Relaxed structures: Fm-3m Li2O(111) on Pnma SrZnO2(001)

2 cells of Li2O(111) on 1 of SrZnO2(001), with [10-1] along [010]; the film is strained by +3.6% and +3.3% in the plane and −1.4% along its normal. The learned potential PET-MAD placed the film on the substrate, for up to three pairs of terminations. DFT then relaxed up to 6 Å on each side of the interface, with the rest of the substrate held and the rest of the film rigid, and the same atoms of each slab alone.

The interface (28 Li, 30 O, 8 Sr and 8 Zn atoms), relaxed in r2SCAN+rVV10:
74
Lattice="3.3329 0 0 0 5.7911 0 0 0 53.76" pbc="T T F"
O 2.5 4.408 7.013
Zn 0.834 3.937 7.711
Sr 2.5 0.884 7.965
O 0.832 2.442 9.011
O 0.831 5.423 9.335
Sr 2.5 3.903 10.45
Zn 0.834 1.105 10.573
O 2.501 1.493 11.549
O 0.833 4.286 12.437
Sr 0.833 1.783 13.468
Zn 2.5 4.606 13.454
O 2.5 0.29 14.723
O 2.5 3.185 14.896
Zn 2.5 1.711 16.165
Sr 0.833 4.679 16.151
O 0.833 1.391 17.183
O 2.5 4.4 18.096
Sr 2.5 1.112 19.127
Zn 0.833 4.08 19.113
O 0.833 2.606 20.382
O 0.833 5.501 20.555
Zn 0.833 1.185 21.824
Sr 2.5 4.008 21.81
O 2.5 1.505 22.842
O 0.832 4.294 23.73
Zn 2.499 4.706 24.708
Sr 0.832 1.891 24.793
O 2.498 0.379 25.948
O 2.498 3.373 26.26
Sr 0.832 4.864 27.392
Zn 2.498 1.838 27.462
O 0.831 1.398 28.172
Li 0.827 1.057 29.944
Li 2.495 3.634 30.163
O 0.828 4.665 30.455
O 2.494 1.843 30.781
Li 2.493 5.736 31.179
Li 0.828 2.707 31.367
Li 0.827 4.708 32.533
Li 2.494 1.794 32.651
O 2.494 5.645 33.2
O 0.827 2.78 33.265
Li 0.827 0.817 33.873
Li 2.494 3.744 33.878
Li 0.827 2.763 35.175
Li 2.494 5.658 35.175
O 0.827 0.833 35.825
O 2.494 3.728 35.825
Li 2.494 1.798 36.475
Li 0.827 4.693 36.475
Li 0.827 0.833 37.774
Li 2.494 3.728 37.774
O 2.494 1.798 38.423
O 0.827 4.693 38.423
Li 0.827 2.763 39.073
Li 2.494 5.658 39.073
Li 2.494 1.798 40.372
Li 0.827 4.693 40.372
O 0.827 2.763 41.022
O 2.494 5.658 41.022
Li 0.827 0.833 41.671
Li 2.494 3.728 41.671
Li 0.828 2.761 42.959
Li 2.494 5.657 42.959
O 0.832 0.832 43.599
O 2.499 3.727 43.599
Li 2.492 1.793 44.24
Li 0.826 4.689 44.24
Li 0.829 0.832 45.533
Li 2.496 3.727 45.533
O 2.495 1.794 46.18
O 0.828 4.689 46.18
Li 0.825 2.755 46.782
Li 2.491 5.651 46.782

The strained slab of Fm-3m Li2O(111) alone (28 Li and 14 O atoms), relaxed in r2SCAN+rVV10:
42
Lattice="3.3329 0 0 0 5.7911 0 0 0 30.24" pbc="T T F"
Li 0.827 0.837 6.74
Li 2.494 3.733 6.74
O 2.493 1.8 7.338
O 0.827 4.696 7.338
Li 0.827 2.765 7.991
Li 2.493 5.66 7.991
Li 2.493 1.799 9.29
Li 0.826 4.695 9.29
O 0.826 2.764 9.934
O 2.493 5.659 9.934
Li 0.826 0.833 10.579
Li 2.493 3.728 10.579
Li 0.826 2.763 11.873
Li 2.492 5.658 11.873
O 0.826 0.832 12.522
O 2.492 3.728 12.522
Li 2.492 1.798 13.172
Li 0.826 4.693 13.172
Li 0.826 0.832 14.471
Li 2.492 3.728 14.471
O 2.492 1.798 15.12
O 0.826 4.693 15.12
Li 0.826 2.763 15.77
Li 2.492 5.658 15.77
Li 2.492 1.798 17.069
Li 0.826 4.693 17.069
O 0.826 2.763 17.719
O 2.492 5.658 17.719
Li 0.826 0.832 18.368
Li 2.492 3.728 18.368
Li 0.827 2.761 19.656
Li 2.493 5.657 19.656
O 0.831 0.831 20.296
O 2.498 3.727 20.296
Li 2.491 1.793 20.937
Li 0.824 4.688 20.937
Li 0.828 0.831 22.23
Li 2.495 3.727 22.23
O 2.493 1.793 22.877
O 0.827 4.689 22.877
Li 0.824 2.755 23.479
Li 2.49 5.651 23.479
